Relaxed structures: MnTe2

In MnTe2, every Mn atom was replaced by V, Cr or Sn. Each began in the structure of MnTe2, and the atoms and the lattice relaxed within its symmetry.

VTe2 (Pnnm), spin-polarized, not the ground state, unstable to distortion according to a learned potential, relaxed in PBEsol (VASP):
{"group": "Pnnm", "cell": {"a": 5.907, "b": 6.726, "c": 3.444}, "sites": [["Te", "4g", 0.2084, 0.3506, 0], ["V", "2a", 0, 0, 0]]}

CrTe2 (Pnnm), spin-polarized, not the ground state, relaxed in PBEsol (VASP):
{"group": "Pnnm", "cell": {"a": 5.535, "b": 6.513, "c": 3.849}, "sites": [["Cr", "2a", 0, 0, 0], ["Te", "4g", 0.2208, 0.3568, 0]]}

SnTe2 (Pnnm), relaxed in PBEsol (VASP):
{"group": "Pnnm", "cell": {"a": 5.681, "b": 8.048, "c": 4.377}, "sites": [["Sn", "2a", 0, 0, 0], ["Te", "4g", 0.1599, 0.3632, 0]]}

VTe2 (Pnnm), held on the lattice of MnTe2, spin-polarized, relaxed in PBEsol (VASP):
{"group": "Pnnm", "cell": {"a": 5.429, "b": 6.349, "c": 3.691}, "sites": [["Te", "4g", 0.2123, 0.3535, 0], ["V", "2a", 0, 0, 0]]}
